Relaxed structures: BaZn2Sb2

In BaZn2Sb2, one Sb atom in 10 was replaced by Si, S or Te. All runs used one cell of 25 atoms, in which the atoms and the lattice relaxed.

BaZn2Sb2 (I4/mmm), relaxed in r2SCAN:
{"group": "I4/mmm", "cell": {"a": 4.359, "c": 14.585}, "sites": [["Ba", "2a", 0, 0, 0], ["Sb", "4e", 0, 0, 0.3638], ["Zn", "4d", 0, 0.5, 0.25]]}

BaZn2Sb2 (I4/mmm), relaxed in PBEsol:
{"group": "I4/mmm", "cell": {"a": 4.325, "c": 14.143}, "sites": [["Ba", "2a", 0, 0, 0], ["Sb", "4e", 0, 0, 0.3673], ["Zn", "4d", 0, 0.5, 0.25]]}

Si substituting for Sb in BaZn2Sb2 (I4/mmm), 1 in 10, relaxed in r2SCAN:
{"group": "I4", "cell": {"a": 9.746, "c": 14.259}, "sites": [["Ba", "2a", 0, 0, 0.1945], ["Ba", "8c", 0.0984, 0.297, 0.6968], ["Sb", "2a", 0, 0, 0.8328], ["Sb", "8c", 0.0977, 0.293, 0.3361], ["Sb", "8c", 0.1003, 0.3008, 0.0614], ["Si", "2a", 0, 0, 0.5697], ["Zn", "4b", 0, 0.5, 0.4437], ["Zn", "8c", 0.0904, 0.8186, 0.4638], ["Zn", "8c", 0.1027, 0.798, 0.9457]]}

Si substituting for Sb in BaZn2Sb2 (I4/mmm), 1 in 10, relaxed in PBEsol:
{"group": "I4", "cell": {"a": 9.819, "c": 13.312}, "sites": [["Ba", "2a", 0, 0, 0.6117], ["Ba", "8c", 0.1002, 0.6985, 0.1028], ["Sb", "2a", 0, 0, 0.9809], ["Sb", "8c", 0.0965, 0.7123, 0.4667], ["Sb", "8c", 0.0995, 0.7005, 0.7362], ["Si", "2a", 0, 0, 0.2149], ["Zn", "4b", 0, 0.5, 0.3588], ["Zn", "8c", 0.0894, 0.1795, 0.3294], ["Zn", "8c", 0.102, 0.2009, 0.8586]]}

S substituting for Sb in BaZn2Sb2 (I4/mmm), 1 in 10, relaxed in r2SCAN:
{"group": "I4", "cell": {"a": 9.777, "c": 14.274}, "sites": [["Ba", "2a", 0, 0, 0.1994], ["Ba", "8c", 0.0986, 0.3017, 0.6996], ["S", "2a", 0, 0, 0.5512], ["Sb", "2a", 0, 0, 0.8292], ["Sb", "8c", 0.0964, 0.2962, 0.3394], ["Sb", "8c", 0.1064, 0.2972, 0.0643], ["Zn", "4b", 0, 0.5, 0.4525], ["Zn", "8c", 0.0957, 0.7994, 0.9463], ["Zn", "8c", 0.0988, 0.8053, 0.4542]]}

S substituting for Sb in BaZn2Sb2 (I4/mmm), 1 in 10, relaxed in PBEsol:
{"group": "I4", "cell": {"a": 9.646, "c": 13.973}, "sites": [["Ba", "2a", 0, 0, 0.1974], ["Ba", "8c", 0.0976, 0.3003, 0.6985], ["S", "2a", 0, 0, 0.5604], ["Sb", "2a", 0, 0, 0.8262], ["Sb", "8c", 0.0961, 0.2928, 0.336], ["Sb", "8c", 0.1044, 0.2978, 0.067], ["Zn", "4b", 0, 0.5, 0.4497], ["Zn", "8c", 0.0971, 0.7994, 0.9454], ["Zn", "8c", 0.0972, 0.8074, 0.4572]]}

Te substituting for Sb in BaZn2Sb2 (I4/mmm), 1 in 10, relaxed in r2SCAN:
{"group": "I4", "cell": {"a": 9.848, "c": 14.411}, "sites": [["Ba", "2a", 0, 0, 0.2103], ["Ba", "8c", 0.0992, 0.3014, 0.6985], ["Sb", "2a", 0, 0, 0.8331], ["Sb", "8c", 0.0993, 0.3045, 0.3386], ["Sb", "8c", 0.1019, 0.2955, 0.0662], ["Te", "2a", 0, 0, 0.5551], ["Zn", "4b", 0, 0.5, 0.4572], ["Zn", "8c", 0.0951, 0.8022, 0.9499], ["Zn", "8c", 0.1089, 0.7858, 0.4435]]}

Te substituting for Sb in BaZn2Sb2 (I4/mmm), 1 in 10, relaxed in PBEsol:
{"group": "I4", "cell": {"a": 9.719, "c": 14.111}, "sites": [["Ba", "2a", 0, 0, 0.2177], ["Ba", "8c", 0.0983, 0.301, 0.6964], ["Sb", "2a", 0, 0, 0.8269], ["Sb", "8c", 0.0984, 0.3075, 0.3359], ["Sb", "8c", 0.1016, 0.2918, 0.0704], ["Te", "2a", 0, 0, 0.5553], ["Zn", "4b", 0, 0.5, 0.4606], ["Zn", "8c", 0.0938, 0.8036, 0.9486], ["Zn", "8c", 0.1108, 0.7847, 0.4435]]}
